Relaxed structures from a DFT study of the reaction O-AlMe(OiPr)* + O3 → O-Al(OiPr)(OOOMe)* (oxidant's insertion; following O-H* + AlMe2(OiPr) → O-AlMe(OiPr)* + CH4; the grafted Al is bonded to one O and one OH of the surface) on hydroxylated α-Al2O3(0001), with 15.3 bridging OH per nm²

They can include metastable forms and reference structures, such as a clean host or a free molecule. Learned potentials proposed many of the starting structures, and made any amorphous part.

A slab (Al50C4H30O88, net moment 2 μB), relaxed in r2SCAN+rVV10 with the first 35 atoms held:
172
Lattice="12.5758 0 0 -6.2879 10.891 0 0 0 25" pbc="T T F"
Al 0.001 0 6
Al 8.085 1.556 6
Al 3.594 3.112 6
Al -0.897 4.668 6
Al 7.187 6.224 6
Al 2.696 7.78 6
Al -1.796 9.335 6
O 11.002 0.59 6.137
O 1.299 1.069 6.137
O 3.871 1.453 6.137
O 6.511 2.146 6.137
O 9.383 2.625 6.137
O -0.621 3.009 6.137
O 2.019 3.702 6.137
O 4.892 4.181 6.137
O 7.464 4.565 6.137
O -2.472 5.258 6.137
O 0.401 5.737 6.137
O 2.972 6.121 6.137
O 5.612 6.814 6.137
O -4.091 7.293 6.137
O -1.519 7.677 6.137
O 1.121 8.369 6.137
O 3.994 8.848 6.137
O 6.565 9.233 6.137
O -3.37 9.925 6.137
O -0.498 10.404 6.137
O 2.074 10.788 6.137
Al 5.39 1.038 7.002
Al 0.899 2.594 7.002
Al 8.984 4.149 7.002
Al 4.492 5.705 7.002
Al 0.001 7.261 7.002
Al -4.49 8.817 7.002
Al 3.594 10.373 7.002
Al 2.695 0.517 7.28
Al 10.779 2.075 7.281
Al 6.291 3.631 7.283
Al 1.796 5.187 7.276
Al -2.695 6.743 7.281
Al 5.392 8.298 7.283
Al 0.899 9.857 7.281
O 4.277 0.069 8.283
O 6.791 0.562 8.281
O 9.6 0.933 8.28
O -0.215 1.614 8.279
O 2.299 2.109 8.271
O 5.109 2.491 8.281
O 7.869 3.178 8.283
O 10.381 3.67 8.275
O 0.613 4.042 8.273
O 3.376 4.733 8.283
O 5.889 5.225 8.282
O 8.7 5.6 8.281
O -1.12 6.295 8.27
O 1.401 6.789 8.274
O 4.204 7.154 8.282
O 6.973 7.843 8.28
O -3.091 8.34 8.278
O -0.284 8.716 8.283
O 2.477 9.403 8.285
O 4.992 9.891 8.281
O -4.773 10.265 8.277
Al 3.599 3.1 9.143
Al -0.908 4.67 9.143
Al 2.693 7.785 9.149
Al 8.089 1.56 9.156
Al 7.191 6.223 9.156
Al -1.801 9.34 9.157
Al 6.294 10.879 9.155
Al 5.394 1.04 9.621
Al 0.886 2.567 9.596
Al 8.982 4.156 9.623
Al 4.499 5.708 9.609
Al -0.017 7.285 9.601
Al -4.484 8.811 9.619
Al 3.597 10.377 9.616
O 2.212 3.568 10.429
O 0.205 5.646 10.405
O 8.367 0.129 10.464
O 11.192 0.476 10.472
O 1.121 0.955 10.462
O 3.874 1.679 10.471
O 6.692 2.042 10.478
O 9.203 2.525 10.472
O -0.615 3.227 10.452
O 4.684 4.085 10.487
O 7.457 4.789 10.469
O -2.277 5.143 10.472
O 2.953 6.34 10.468
O 5.8 6.712 10.454
O 8.308 7.183 10.476
O -1.523 7.903 10.469
O 1.305 8.253 10.487
O 3.811 8.735 10.466
O 6.571 9.453 10.466
O -3.179 9.812 10.47
O -0.674 10.299 10.47
Al 1.75 5.144 11.203
Al 2.707 0.512 11.402
Al 10.79 2.073 11.401
Al 6.286 3.638 11.419
Al -2.681 6.726 11.422
Al 5.404 8.297 11.394
Al 0.914 9.871 11.392
Al -0.009 0.017 11.728
Al 8.071 1.594 11.73
Al 3.565 3.138 11.724
Al -0.874 4.659 11.728
Al 7.167 6.245 11.725
Al 2.702 7.811 11.732
Al -1.799 9.34 11.727
O 0.688 4.329 12.545
O 6.941 0.457 12.61
O 9.608 1.107 12.578
O -0.402 1.544 12.622
O 2.433 2.024 12.59
H 0.35 2.161 12.644
O 5.085 2.698 12.595
O 7.652 3.102 12.635
O -2.003 3.543 12.624
O 3.086 4.737 12.621
O 6.004 5.136 12.563
H 3.849 5.354 12.636
O 8.692 5.761 12.585
O -1.286 6.201 12.558
O 4.222 7.304 12.554
O 6.765 7.765 12.629
O -2.936 8.222 12.617
O -0.242 8.879 12.589
O 2.289 9.336 12.617
O 5.142 9.778 12.601
O -4.757 10.442 12.578
O -2.208 10.866 12.626
H 4.824 0.597 12.666
H 8.379 3.745 12.687
O 1.567 6.734 12.737
H 0.69 7.179 12.734
H 7.514 8.383 12.66
H 3.042 9.95 12.655
H 7.322 0.191 13.451
H 9.763 1.393 13.479
H 2.687 1.783 13.487
H 5.264 2.893 13.515
H -1.598 3.297 13.461
H 6.14 4.974 13.499
H 8.811 5.999 13.504
H -1.087 6.168 13.515
H 4.39 7.416 13.49
H -2.601 8.009 13.489
H -0.126 9.2 13.484
H 5.483 9.495 13.452
H -4.591 10.705 13.486
Al 1.477 5.212 13.837
O 0.073 5.714 14.804
H 0.569 1.204 14.949
O 4.612 5.301 15.073
O 3.803 4.33 15.22
O 2.417 4.757 15.311
H 0.97 8.14 15.388
H -0.808 8.204 15.359
C 1.447 1.293 15.575
H 1.863 2.274 15.763
C 0.063 7.847 15.923
H 1.834 0.433 16.101
H -2.156 6.207 16.141
C -0.006 6.33 16.07
C -1.297 5.898 16.746
H 0.841 6.005 16.689
H -1.326 4.812 16.846
H 0.058 8.344 16.896
H -1.4 6.344 17.737

A slab (Al50C4H30O88, net moment 2 μB), relaxed in r2SCAN+rVV10 with the first 35 atoms held:
172
Lattice="12.5758 0 0 -6.2879 10.891 0 0 0 25" pbc="T T F"
Al 0.001 0 6
Al 8.085 1.556 6
Al 3.594 3.112 6
Al -0.897 4.668 6
Al 7.187 6.224 6
Al 2.696 7.78 6
Al -1.796 9.335 6
O 11.002 0.59 6.137
O 1.299 1.069 6.137
O 3.871 1.453 6.137
O 6.511 2.146 6.137
O 9.383 2.625 6.137
O -0.621 3.009 6.137
O 2.019 3.702 6.137
O 4.892 4.181 6.137
O 7.464 4.565 6.137
O -2.472 5.258 6.137
O 0.401 5.737 6.137
O 2.972 6.121 6.137
O 5.612 6.814 6.137
O -4.091 7.293 6.137
O -1.519 7.677 6.137
O 1.121 8.369 6.137
O 3.994 8.848 6.137
O 6.565 9.233 6.137
O -3.37 9.925 6.137
O -0.498 10.404 6.137
O 2.074 10.788 6.137
Al 5.39 1.038 7.002
Al 0.899 2.594 7.002
Al 8.984 4.149 7.002
Al 4.492 5.705 7.002
Al 0.001 7.261 7.002
Al -4.49 8.817 7.002
Al 3.594 10.373 7.002
Al 2.695 0.517 7.28
Al 10.779 2.075 7.281
Al 6.291 3.631 7.283
Al 1.796 5.187 7.276
Al -2.695 6.743 7.281
Al 5.392 8.298 7.283
Al 0.899 9.857 7.281
O 4.277 0.069 8.283
O 6.791 0.562 8.281
O 9.6 0.934 8.28
O -0.214 1.614 8.279
O 2.299 2.109 8.271
O 5.109 2.491 8.281
O 7.869 3.178 8.282
O 10.381 3.67 8.275
O 0.613 4.042 8.273
O 3.376 4.733 8.283
O 5.889 5.225 8.281
O 8.7 5.6 8.281
O -1.12 6.295 8.27
O 1.401 6.789 8.274
O 4.204 7.155 8.282
O 6.973 7.843 8.28
O -3.091 8.34 8.279
O -0.284 8.716 8.283
O 2.477 9.404 8.284
O 4.992 9.891 8.281
O -4.773 10.265 8.278
Al 3.599 3.101 9.143
Al -0.908 4.67 9.143
Al 2.693 7.785 9.149
Al 8.089 1.56 9.156
Al 7.191 6.223 9.156
Al -1.801 9.34 9.157
Al -6.282 10.879 9.155
Al 5.394 1.04 9.621
Al 0.886 2.568 9.596
Al 8.982 4.156 9.623
Al 4.499 5.708 9.609
Al -0.017 7.285 9.6
Al -4.484 8.811 9.619
Al 3.597 10.377 9.615
O 2.212 3.568 10.429
O 0.205 5.646 10.405
O 8.367 0.129 10.464
O 11.192 0.476 10.472
O 1.121 0.955 10.462
O 3.874 1.679 10.471
O 6.692 2.042 10.478
O 9.203 2.525 10.472
O -0.615 3.227 10.453
O 4.684 4.085 10.486
O 7.456 4.789 10.468
O -2.277 5.143 10.473
O 2.953 6.34 10.468
O 5.799 6.712 10.455
O 8.308 7.183 10.476
O -1.522 7.903 10.47
O 1.305 8.253 10.486
O 3.811 8.735 10.466
O 6.571 9.453 10.466
O -3.179 9.812 10.471
O -0.674 10.299 10.471
Al 1.75 5.144 11.204
Al 2.707 0.512 11.401
Al 10.79 2.073 11.401
Al 6.286 3.638 11.418
Al -2.682 6.726 11.423
Al 5.404 8.297 11.395
Al 0.915 9.872 11.391
Al -0.009 0.017 11.728
Al 8.071 1.594 11.729
Al 3.564 3.138 11.724
Al -0.874 4.659 11.728
Al 7.166 6.245 11.725
Al 2.702 7.812 11.731
Al -1.798 9.34 11.728
O 0.689 4.329 12.545
O 6.941 0.456 12.61
O 9.608 1.107 12.578
O -0.401 1.544 12.622
O 2.433 2.024 12.59
H 0.351 2.161 12.641
O 5.085 2.698 12.595
O 7.652 3.102 12.635
O -2.002 3.543 12.625
O 3.086 4.737 12.621
O 6.003 5.135 12.564
H 3.849 5.354 12.635
O 8.69 5.762 12.587
O -1.286 6.201 12.557
O 4.221 7.305 12.555
O 6.765 7.765 12.629
O -2.936 8.222 12.617
O -0.241 8.878 12.59
O 2.289 9.336 12.616
O 5.142 9.779 12.601
O -4.757 10.443 12.578
O -2.208 10.866 12.627
H 4.824 0.598 12.666
H 8.379 3.745 12.687
O 1.565 6.736 12.737
H 0.689 7.184 12.733
H 7.515 8.383 12.66
H 3.042 9.951 12.654
H 7.324 0.191 13.45
H 9.763 1.393 13.479
H 2.687 1.783 13.487
H 5.265 2.894 13.515
H -1.597 3.296 13.461
H 6.144 4.973 13.499
H 8.804 5.999 13.507
H -1.089 6.167 13.514
H 4.39 7.418 13.491
H -2.601 8.009 13.49
H -0.119 9.203 13.483
H 5.483 9.496 13.452
H -4.592 10.705 13.486
Al 1.474 5.217 13.837
O 0.065 5.708 14.801
H 0.587 1.25 14.931
O 4.626 5.317 15.086
O 3.807 4.353 15.217
O 2.425 4.794 15.313
H -0.628 8.258 15.391
H 1.134 8.035 15.483
C 1.46 1.302 15.568
H 1.895 2.267 15.791
H -2.18 6.387 16.027
C 0.184 7.81 15.976
H 1.818 0.42 16.078
C -0.028 6.303 16.076
H -1.529 4.898 16.728
H 0.749 5.887 16.731
C -1.39 5.978 16.667
H 0.185 8.281 16.962
H -1.508 6.403 17.665

A slab (Al50C4H30O88), relaxed in r2SCAN+rVV10 with the first 35 atoms held:
172
Lattice="12.5758 0 0 -6.2879 10.891 0 0 0 25" pbc="T T F"
Al 0.001 0 6
Al 8.085 1.556 6
Al 3.594 3.112 6
Al -0.897 4.668 6
Al 7.187 6.224 6
Al 2.696 7.78 6
Al -1.796 9.335 6
O 11.002 0.59 6.137
O 1.299 1.069 6.137
O 3.871 1.453 6.137
O 6.511 2.146 6.137
O 9.383 2.625 6.137
O -0.621 3.009 6.137
O 2.019 3.702 6.137
O 4.892 4.181 6.137
O 7.464 4.565 6.137
O -2.472 5.258 6.137
O 0.401 5.737 6.137
O 2.972 6.121 6.137
O 5.612 6.814 6.137
O -4.091 7.293 6.137
O -1.519 7.677 6.137
O 1.121 8.369 6.137
O 3.994 8.848 6.137
O 6.565 9.233 6.137
O -3.37 9.925 6.137
O -0.498 10.404 6.137
O 2.074 10.788 6.137
Al 5.39 1.038 7.002
Al 0.899 2.594 7.002
Al 8.984 4.149 7.002
Al 4.492 5.705 7.002
Al 0.001 7.261 7.002
Al -4.49 8.817 7.002
Al 3.594 10.373 7.002
Al 2.695 0.517 7.281
Al 10.78 2.074 7.281
Al 6.291 3.631 7.283
Al 1.796 5.186 7.276
Al -2.695 6.744 7.28
Al 5.393 8.298 7.282
Al 0.898 9.857 7.281
O 4.277 0.069 8.283
O 6.79 0.562 8.281
O 9.598 0.933 8.279
O -0.214 1.615 8.277
O 2.299 2.111 8.272
O 5.11 2.493 8.284
O 7.868 3.178 8.283
O 10.379 3.671 8.276
O 0.614 4.043 8.272
O 3.38 4.733 8.283
O 5.891 5.225 8.284
O 8.7 5.6 8.282
O -1.122 6.294 8.268
O 1.402 6.788 8.273
O 4.207 7.154 8.282
O 6.972 7.842 8.282
O -3.092 8.34 8.279
O -0.285 8.716 8.283
O 2.477 9.403 8.282
O 4.992 9.891 8.279
O -4.773 10.264 8.277
Al 3.597 3.101 9.147
Al -0.906 4.669 9.142
Al 2.694 7.784 9.145
Al 8.088 1.558 9.156
Al 7.194 6.223 9.157
Al -1.803 9.341 9.159
Al -6.281 10.882 9.154
Al 5.391 1.038 9.623
Al 0.89 2.571 9.601
Al 8.984 4.154 9.623
Al 4.5 5.705 9.606
Al -0.02 7.284 9.598
Al -4.483 8.814 9.62
Al 3.595 10.375 9.613
O -0.622 3.225 10.443
O 2.219 3.585 10.429
O 0.196 5.646 10.399
O 8.365 0.122 10.466
O 11.19 0.472 10.465
O 1.12 0.954 10.459
O 3.872 1.681 10.47
O 6.693 2.039 10.48
O 9.199 2.52 10.47
O 4.691 4.091 10.499
O 7.46 4.788 10.473
O -2.281 5.143 10.48
O 2.962 6.335 10.465
O 5.798 6.702 10.467
O 8.306 7.183 10.477
O -1.525 7.902 10.47
O 1.305 8.248 10.482
O 3.809 8.734 10.462
O 6.571 9.452 10.465
O -3.181 9.814 10.474
O -0.673 10.296 10.471
Al 1.737 5.16 11.215
Al 2.705 0.514 11.42
Al 10.787 2.068 11.392
Al 6.288 3.634 11.413
Al -2.681 6.729 11.422
Al 5.404 8.3 11.385
Al 0.913 9.86 11.395
Al -0.011 0.022 11.726
Al 8.07 1.583 11.73
Al 3.566 3.135 11.728
Al -0.878 4.648 11.727
Al 7.165 6.246 11.728
Al 2.698 7.792 11.72
Al -1.798 9.342 11.728
O 0.68 4.299 12.521
O 6.947 0.444 12.614
O 9.609 1.096 12.571
O -0.412 1.546 12.613
O 2.433 2.021 12.566
H 0.338 2.166 12.642
O 5.094 2.689 12.587
O 7.663 3.1 12.638
O -2.015 3.536 12.619
O 6.033 5.123 12.623
O 8.691 5.767 12.595
O -1.283 6.19 12.566
O 4.227 7.301 12.554
O 6.765 7.769 12.628
O -2.937 8.22 12.613
O -0.244 8.867 12.589
O 2.289 9.308 12.626
O 5.139 9.776 12.6
O -4.77 10.45 12.595
O -2.208 10.859 12.628
H 4.813 0.601 12.679
H 8.413 3.718 12.672
O 3.116 4.73 12.661
H 3.862 5.366 12.662
O 1.577 6.657 12.68
H 0.696 7.087 12.713
H 7.511 8.393 12.659
H 3.044 9.923 12.658
H -1.608 3.261 13.445
H 5.514 9.519 13.446
H 7.329 0.182 13.455
H 9.786 1.357 13.475
H 2.574 1.89 13.511
H 5.231 2.871 13.516
H 6.423 4.832 13.451
H 8.808 6.046 13.503
H -1.047 6.232 13.506
H 4.384 7.568 13.459
H -2.621 8.035 13.499
H -0.123 9.183 13.486
H -4.633 10.761 13.493
Al 1.533 5.067 13.848
O 0.29 5.852 14.838
O 2.249 3.774 14.948
H 2.792 7.415 15.033
H 4.101 6.068 15.055
O 1.576 1.66 15.347
O 1.196 2.869 15.411
C 3.198 6.507 15.457
H -2.186 5.336 15.628
H -1.232 3.846 15.746
C -1.401 4.826 16.196
C -0.121 5.653 16.167
H -1.107 7.564 16.31
H 2.848 6.169 16.42
H 0.655 5.1 16.719
C -0.325 7.006 16.835
H 0.593 7.593 16.795
H -1.759 4.677 17.217
H -0.625 6.898 17.879

A slab (Al50C4H30O88), relaxed in r2SCAN+rVV10 with the first 35 atoms held:
172
Lattice="12.5758 0 0 -6.2879 10.891 0 0 0 25" pbc="T T F"
Al 0.001 0 6
Al 8.085 1.556 6
Al 3.594 3.112 6
Al -0.897 4.668 6
Al 7.187 6.224 6
Al 2.696 7.78 6
Al -1.796 9.335 6
O 11.002 0.59 6.137
O 1.299 1.069 6.137
O 3.871 1.453 6.137
O 6.511 2.146 6.137
O 9.383 2.625 6.137
O -0.621 3.009 6.137
O 2.019 3.702 6.137
O 4.892 4.181 6.137
O 7.464 4.565 6.137
O -2.472 5.258 6.137
O 0.401 5.737 6.137
O 2.972 6.121 6.137
O 5.612 6.814 6.137
O -4.091 7.293 6.137
O -1.519 7.677 6.137
O 1.121 8.369 6.137
O 3.994 8.848 6.137
O 6.565 9.233 6.137
O -3.37 9.925 6.137
O -0.498 10.404 6.137
O 2.074 10.788 6.137
Al 5.39 1.038 7.002
Al 0.899 2.594 7.002
Al 8.984 4.149 7.002
Al 4.492 5.705 7.002
Al 0.001 7.261 7.002
Al -4.49 8.817 7.002
Al 3.594 10.373 7.002
Al 2.696 0.517 7.279
Al 10.779 2.076 7.28
Al 6.291 3.631 7.282
Al 1.796 5.187 7.279
Al -2.694 6.743 7.281
Al 5.392 8.297 7.283
Al 0.898 9.856 7.282
O 4.277 0.067 8.283
O 6.791 0.561 8.28
O 9.6 0.933 8.279
O -0.215 1.616 8.279
O 2.299 2.11 8.271
O 5.109 2.49 8.279
O 7.869 3.178 8.282
O 10.383 3.669 8.275
O 0.613 4.042 8.274
O 3.375 4.734 8.284
O 5.889 5.227 8.28
O 8.699 5.601 8.279
O -1.117 6.294 8.273
O 1.401 6.789 8.276
O 4.204 7.155 8.284
O 6.971 7.843 8.282
O -3.092 8.34 8.278
O -0.282 8.716 8.282
O 2.477 9.403 8.286
O 4.992 9.892 8.28
O -4.774 10.266 8.277
Al 3.598 3.102 9.145
Al -0.904 4.671 9.15
Al -6.284 10.882 9.149
Al 8.088 1.559 9.154
Al 7.189 6.222 9.154
Al 2.692 7.784 9.153
Al -1.799 9.338 9.156
Al 5.393 1.038 9.618
Al 0.89 2.576 9.597
Al 8.984 4.157 9.617
Al 4.491 5.708 9.61
Al -0.013 7.276 9.606
Al -4.485 8.813 9.617
Al 3.596 10.376 9.615
O 2.206 3.57 10.437
O 0.216 5.639 10.423
O 8.368 0.128 10.465
O 11.192 0.479 10.469
O 1.122 0.956 10.46
O 3.874 1.678 10.468
O 6.696 2.038 10.475
O 9.201 2.525 10.467
O -0.611 3.229 10.459
O 4.698 4.081 10.472
O 7.459 4.79 10.466
O -2.278 5.142 10.463
O 2.951 6.347 10.475
O 5.792 6.704 10.468
O 8.302 7.183 10.472
O -1.525 7.906 10.462
O 1.302 8.254 10.49
O 3.81 8.739 10.468
O 6.567 9.452 10.463
O -3.182 9.814 10.471
O -0.674 10.3 10.471
Al 1.763 5.142 11.27
Al 2.709 0.513 11.405
Al 10.783 2.083 11.388
Al 6.288 3.634 11.4
Al -2.687 6.727 11.409
Al 5.399 8.298 11.397
Al 0.914 9.87 11.39
Al 12.569 0.007 11.714
Al 8.074 1.589 11.729
Al 3.57 3.142 11.719
Al -0.872 4.668 11.738
Al 7.161 6.246 11.725
Al 2.695 7.803 11.735
Al -1.802 9.339 11.725
O -1.309 6.214 12.532
O 6.949 0.454 12.615
O 9.619 1.11 12.574
O -0.378 1.56 12.586
O 2.441 2.021 12.593
H 0.371 2.184 12.609
O 5.096 2.682 12.582
O 7.66 3.105 12.63
O -2.014 3.546 12.612
O 0.669 4.347 12.61
O 3.121 4.719 12.569
O 6.021 5.121 12.602
H 3.876 5.335 12.617
O 8.683 5.764 12.587
O 4.219 7.313 12.568
O 6.762 7.768 12.628
O -2.947 8.227 12.61
O -0.246 8.879 12.59
O 2.289 9.334 12.618
O 5.143 9.787 12.604
H 3.044 9.946 12.65
O -4.764 10.448 12.58
O -2.205 10.867 12.627
H 4.828 0.598 12.66
H 8.402 3.734 12.663
O 1.545 6.735 12.747
H 0.674 7.195 12.707
H 7.515 8.383 12.659
H 7.342 0.181 13.449
H 9.781 1.38 13.479
H 2.738 1.779 13.474
H 5.264 2.905 13.497
H -1.651 3.31 13.472
H 6.377 4.857 13.454
H 8.82 6.024 13.498
H -1.13 6.21 13.501
H 4.367 7.522 13.49
H -2.61 8.012 13.482
H -0.128 9.212 13.482
H 5.5 9.526 13.456
H -4.649 10.721 13.493
Al 1.344 5.282 13.958
O -0.15 5.836 14.778
O -0.737 1.907 15.057
O 1.321 1.275 15.264
O 0.467 2.226 15.28
H 2.967 3.806 15.279
H 3.539 5.455 15.282
C 2.633 4.845 15.381
H -0.317 8.394 15.611
H -2.385 6.958 15.718
H 1.268 7.71 16.021
C -0.365 6.293 16.089
H -2.254 5.256 16.204
C 0.205 7.693 16.273
H 2.271 4.968 16.405
C -1.859 6.259 16.379
H 0.137 5.621 16.801
H 0.086 8.046 17.3
H -2.077 6.547 17.409

A slab (Al50C4H30O85), relaxed in r2SCAN+rVV10 with the first 35 atoms held:
169
Lattice="12.5758 0 0 -6.2879 10.891 0 0 0 25" pbc="T T F"
Al 0.001 0 6
Al 8.085 1.556 6
Al 3.594 3.112 6
Al -0.897 4.668 6
Al 7.187 6.224 6
Al 2.696 7.78 6
Al -1.796 9.335 6
O 11.002 0.59 6.137
O 1.299 1.069 6.137
O 3.871 1.453 6.137
O 6.511 2.146 6.137
O 9.383 2.625 6.137
O -0.621 3.009 6.137
O 2.019 3.702 6.137
O 4.892 4.181 6.137
O 7.464 4.565 6.137
O -2.472 5.258 6.137
O 0.401 5.737 6.137
O 2.972 6.121 6.137
O 5.612 6.814 6.137
O -4.091 7.293 6.137
O -1.519 7.677 6.137
O 1.121 8.369 6.137
O 3.994 8.848 6.137
O 6.565 9.233 6.137
O -3.37 9.925 6.137
O -0.498 10.404 6.137
O 2.074 10.788 6.137
Al 5.39 1.038 7.002
Al 0.899 2.594 7.002
Al 8.984 4.149 7.002
Al 4.492 5.705 7.002
Al 0.001 7.261 7.002
Al -4.49 8.817 7.002
Al 3.594 10.373 7.002
Al 2.696 0.517 7.279
Al 10.78 2.075 7.281
Al 6.291 3.631 7.281
Al 1.796 5.187 7.278
Al -2.694 6.743 7.281
Al 5.392 8.298 7.282
Al 0.899 9.856 7.281
O 4.278 0.067 8.282
O 6.791 0.562 8.28
O 9.6 0.934 8.279
O -0.215 1.616 8.28
O 2.299 2.11 8.272
O 5.109 2.49 8.279
O 7.869 3.178 8.282
O 10.382 3.669 8.276
O 0.613 4.042 8.274
O 3.375 4.734 8.284
O 5.889 5.227 8.28
O 8.7 5.6 8.279
O -1.117 6.293 8.273
O 1.401 6.789 8.275
O 4.205 7.155 8.284
O 6.971 7.843 8.281
O -3.092 8.339 8.278
O -0.282 8.716 8.282
O 2.478 9.403 8.285
O 4.992 9.892 8.281
O -4.773 10.266 8.278
Al 3.597 3.103 9.143
Al 8.09 1.56 9.154
Al -0.904 4.67 9.151
Al 7.191 6.222 9.153
Al 2.692 7.784 9.153
Al -1.798 9.337 9.154
Al -6.283 10.882 9.154
Al 5.394 1.039 9.616
Al 0.888 2.575 9.6
Al 8.986 4.155 9.619
Al 4.491 5.709 9.608
Al -0.013 7.276 9.606
Al -4.486 8.814 9.616
Al 3.597 10.378 9.615
O 2.205 3.57 10.439
O 0.215 5.641 10.422
O 8.366 0.129 10.464
O 11.192 0.479 10.472
O 1.121 0.958 10.464
O 3.875 1.679 10.467
O 6.695 2.04 10.474
O 9.202 2.524 10.471
O -0.611 3.229 10.463
O 4.697 4.082 10.471
O 7.46 4.79 10.465
O -2.278 5.142 10.465
O 2.952 6.348 10.472
O 5.794 6.705 10.466
O 8.302 7.184 10.472
O -1.525 7.905 10.461
O 1.303 8.254 10.488
O 3.811 8.74 10.467
O 6.569 9.455 10.464
O -3.18 9.814 10.469
O -0.675 10.3 10.471
Al 1.762 5.145 11.268
Al 2.708 0.515 11.393
Al 10.791 2.077 11.402
Al 6.287 3.635 11.397
Al -2.688 6.726 11.406
Al 5.402 8.302 11.392
Al 0.913 9.87 11.389
Al -0.011 0.024 11.726
Al 8.071 1.591 11.727
Al 3.566 3.144 11.718
Al -0.873 4.668 11.738
Al 7.16 6.245 11.722
Al 2.699 7.806 11.733
Al -1.803 9.339 11.722
O -1.313 6.213 12.536
O 6.942 0.454 12.611
O 9.608 1.105 12.576
O -0.405 1.544 12.628
O 2.445 2.016 12.602
O 5.094 2.684 12.584
O 7.657 3.106 12.632
O -2.013 3.546 12.621
O 0.667 4.356 12.61
O 3.12 4.722 12.569
O 6.022 5.121 12.603
H 3.875 5.339 12.614
O 8.682 5.763 12.585
O 4.223 7.311 12.563
O 6.765 7.769 12.628
O -2.945 8.226 12.614
H 7.52 8.381 12.65
O -0.246 8.877 12.585
O 2.289 9.335 12.619
O 5.144 9.781 12.604
H 3.039 9.953 12.649
O -4.758 10.44 12.571
O -2.206 10.867 12.628
H 4.833 0.592 12.657
H 0.343 2.164 12.672
H 8.4 3.733 12.666
O 1.555 6.738 12.747
H 0.684 7.196 12.711
H 7.328 0.183 13.448
H 6.391 4.852 13.447
H 5.509 9.502 13.447
H 9.774 1.379 13.478
H 2.802 1.758 13.456
H 5.261 2.928 13.494
H -1.612 3.296 13.459
H 8.817 6.033 13.493
H -1.116 6.224 13.5
H 4.371 7.516 13.486
H -2.587 7.997 13.474
H -0.132 9.197 13.481
H -4.592 10.683 13.481
Al 1.353 5.277 13.956
O -0.117 5.885 14.788
H 3.005 3.769 15.176
C 2.627 4.778 15.373
H 3.511 5.428 15.355
H -0.968 8.396 15.355
H 0.804 8.271 15.464
C -0.137 7.996 15.948
H -2.414 6.431 16.013
C -0.258 6.479 16.053
H 2.245 4.786 16.397
H -1.668 4.986 16.712
C -1.597 6.073 16.65
H 0.541 6.124 16.721
H -0.174 8.469 16.933
H -1.738 6.49 17.649
